Relaxed crystal structures

Ba3Sb2Te6 (P-1), relaxed in r2SCAN+rVV10:
{"group": "P-1", "cell": {"a": 8.252, "b": 8.2, "c": 8.045, "alpha": 70.25, "beta": 99.81, "gamma": 119.76}, "sites": [["Ba", "1a", 0, 0, 0], ["Ba", "2i", 0.3205, 0.6505, 0.0043], ["Sb", "2i", 0.6644, 0.8502, 0.4522], ["Te", "2i", 0.3587, 0.922, 0.2701], ["Te", "2i", 0.9844, 0.2213, 0.2845], ["Te", "2i", 0.6631, 0.5882, 0.2791]]}

Al3SbTe6 (P31m), relaxed in r2SCAN+rVV10:
{"group": "P31m", "cell": {"a": 7.213, "c": 7.505}, "sites": [["Al", "3c", 0.3308, 0, 0.15], ["Sb", "1a", 0, 0, 0.6111], ["Te", "3c", 0.3631, 0, 0.4862], ["Te", "3c", 0.6648, 0, -0.0105]]}

Li3SbTe3 (P31m), relaxed in r2SCAN+rVV10:
{"group": "P31m", "cell": {"a": 8.013, "c": 4.366}, "sites": [["Li", "3c", 0.6287, 0, 0.93], ["Sb", "1a", 0, 0, 0.2882], ["Te", "3c", 0.2927, 0, -0.1105]]}

Na3SbTe3 (P31m), relaxed in r2SCAN+rVV10:
{"group": "P31m", "cell": {"a": 7.763, "c": 4.44}, "sites": [["Na", "3c", 0.6183, 0, 0.02], ["Sb", "1a", 0, 0, 0.2925], ["Te", "3c", 0.3261, 0, -0.458]]}

Al3SbTe3 (Cm), relaxed in r2SCAN+rVV10:
{"group": "Cm", "cell": {"a": 8.609, "b": 8.596, "c": 6.035, "beta": 89.26}, "sites": [["Al", "2a", 0.5, 0, 0], ["Al", "4b", 0.2504, 0.2373, -0.0153], ["Sb", "2a", 0.255, 0, 0.2648], ["Te", "2a", 0.7615, 0, 0.2285], ["Te", "4b", 0.5045, 0.2397, 0.7171]]}
